Relaxed structures from a DFT study of an adlayer of NO on Si-terminated hexagonal MoSi2(10-11)

They can include metastable forms and reference structures, such as a clean host or a free molecule. Learned potentials proposed many of the starting structures, and made any amorphous part.

A slab (Mo18N12O12Si42), relaxed in rev-vdW-DF2 with the first 27 atoms held:
84
Lattice="10.3614 0 0 -1.1248 10.3002 0 0 0 22.5" pbc="T T F"
Si 4.466 0.665 6
Si 9.451 2.389 6.018
Si 7.545 4.098 6
Si 2.169 5.822 6.018
Si 0.262 7.532 6
Si 5.248 9.255 6.018
Si 1.502 1.751 6.596
Si 4.58 5.184 6.596
Si 7.659 8.617 6.596
Si 7.383 1.099 7.139
Mo 5.476 2.832 7.148
Si 0.1 4.532 7.139
Mo 8.555 6.265 7.148
Si 3.179 7.965 7.139
Mo 1.273 9.699 7.148
Mo 9.818 0.487 7.717
Mo 2.536 3.92 7.717
Mo 5.614 7.354 7.717
Si 3.408 1.566 8.296
Mo 8.417 3.292 8.287
Si 6.487 4.999 8.296
Mo 1.134 6.726 8.287
Si -0.796 8.433 8.296
Mo 4.213 10.159 8.287
Si 0.491 2.657 8.839
Si 3.57 6.09 8.839
Si 6.649 9.524 8.839
Si 1.398 0.352 9.33
Si 4.481 3.775 9.322
Si 7.56 7.207 9.328
Si 6.353 2.087 9.39
Si 9.44 5.514 9.375
Si 2.167 8.962 9.396
Si 8.731 1.481 10.12
Si 1.468 4.894 10.057
Si 4.542 8.322 10.057
Si 7.319 4.221 10.547
Mo 5.426 5.932 10.543
Si 0.075 7.683 10.529
Si 4.236 0.804 10.55
Mo 2.303 2.508 10.55
Mo 8.44 9.366 10.606
Mo 2.548 7.096 11.145
Mo 6.664 0.223 11.299
Mo 9.751 3.656 11.307
Mo 5.247 3.055 11.62
Si 3.355 4.674 11.63
Mo 8.391 6.44 11.592
Mo 1.084 9.894 11.615
Si 0.275 1.186 11.724
Si 6.455 8.035 11.677
Si 0.289 5.841 12.184
Si 3.297 9.255 12.329
Si 7.454 2.431 12.398
N 4.683 10.05 12.927
Si 2.758 1.619 13.005
N 8.769 3.346 12.961
Si 5.893 4.989 13.003
Si 9.093 8.338 12.975
Si 8.739 0.047 13.076
Si 1.33 3.532 13.092
O 1.725 6.185 13.104
Si 4.506 6.949 13.066
N 2.503 4.873 13.218
O 10.028 1.069 13.309
O 5.859 7.927 13.252
N 0.443 8.836 13.326
N 4.469 2.148 13.372
N 7.571 5.751 13.386
O 5.074 1.624 14.329
O 1.047 8.406 14.333
O 7.966 5.817 14.552
N 7.863 0.202 14.716
N 0.406 3.759 14.656
N 2.101 0.797 14.782
O 9.652 3.353 14.816
N 5.176 4.26 14.787
N 8.371 8.617 14.778
N 4.189 6.862 14.979
O 5.666 10.066 14.956
O 2.875 0.131 15.351
O 5.914 3.564 15.376
O 3.434 6.166 15.554
O 9.086 9.014 15.652

A slab (Mo18N12O12Si42), relaxed in rev-vdW-DF2 with the first 27 atoms held:
84
Lattice="10.3614 0 0 -1.1248 10.3002 0 0 0 22.5" pbc="T T F"
Si 4.466 0.665 6
Si 9.451 2.389 6.018
Si 7.545 4.098 6
Si 2.169 5.822 6.018
Si 0.262 7.532 6
Si 5.248 9.255 6.018
Si 1.502 1.751 6.596
Si 4.58 5.184 6.596
Si 7.659 8.617 6.596
Si 7.383 1.099 7.139
Mo 5.476 2.832 7.148
Si 0.1 4.532 7.139
Mo 8.555 6.265 7.148
Si 3.179 7.965 7.139
Mo 1.273 9.699 7.148
Mo 9.818 0.487 7.717
Mo 2.536 3.92 7.717
Mo 5.614 7.354 7.717
Si 3.408 1.566 8.296
Mo 8.417 3.292 8.287
Si 6.487 4.999 8.296
Mo 1.134 6.726 8.287
Si -0.796 8.433 8.296
Mo 4.213 10.159 8.287
Si 0.491 2.657 8.839
Si 3.57 6.09 8.839
Si 6.649 9.524 8.839
Si 1.38 0.345 9.345
Si 4.459 3.778 9.345
Si 7.538 7.212 9.345
Si 6.36 2.091 9.37
Si 9.439 5.525 9.369
Si 2.156 8.958 9.369
Si 8.708 1.505 10.156
Si 1.426 4.939 10.156
Si 4.505 8.372 10.156
Si 4.231 0.744 10.526
Si 7.31 4.178 10.526
Si 0.027 7.611 10.526
Mo 2.276 2.51 10.622
Mo 5.355 5.944 10.621
Mo 8.434 9.377 10.622
Mo 6.652 0.277 11.18
Mo 9.731 3.71 11.179
Mo 2.448 7.144 11.18
Mo 5.276 2.982 11.615
Mo 8.355 6.415 11.614
Mo 1.072 9.849 11.614
Si 0.274 1.228 11.698
Si 3.354 4.662 11.698
Si 6.432 8.095 11.698
Si 2.989 1.494 12.841
Si 7.372 2.424 12.784
N 8.818 3.36 12.799
Si 6.067 4.928 12.841
Si 0.09 5.858 12.783
N 1.536 6.794 12.8
Si 9.146 8.361 12.841
Si 3.169 9.291 12.783
N 4.614 10.228 12.8
Si 8.704 0.191 13.245
Si 1.422 3.625 13.245
Si 4.5 7.058 13.246
O 10.028 1.195 13.269
O 2.746 4.628 13.269
O 5.825 8.062 13.27
N 4.465 2.493 13.456
N 7.544 5.926 13.455
N 0.261 9.36 13.455
N 7.514 1.206 14.203
N 2.045 2.173 14.232
N 0.231 4.64 14.202
N 5.124 5.607 14.233
N 3.31 8.074 14.203
N 8.203 9.04 14.232
O 6.45 0.634 14.594
O 4.656 2.733 14.633
O 9.53 4.068 14.594
O 7.734 6.166 14.632
O 2.247 7.502 14.595
O 0.451 9.601 14.632
O 2.481 2.341 15.39
O 5.56 5.773 15.391
O 8.639 9.206 15.39
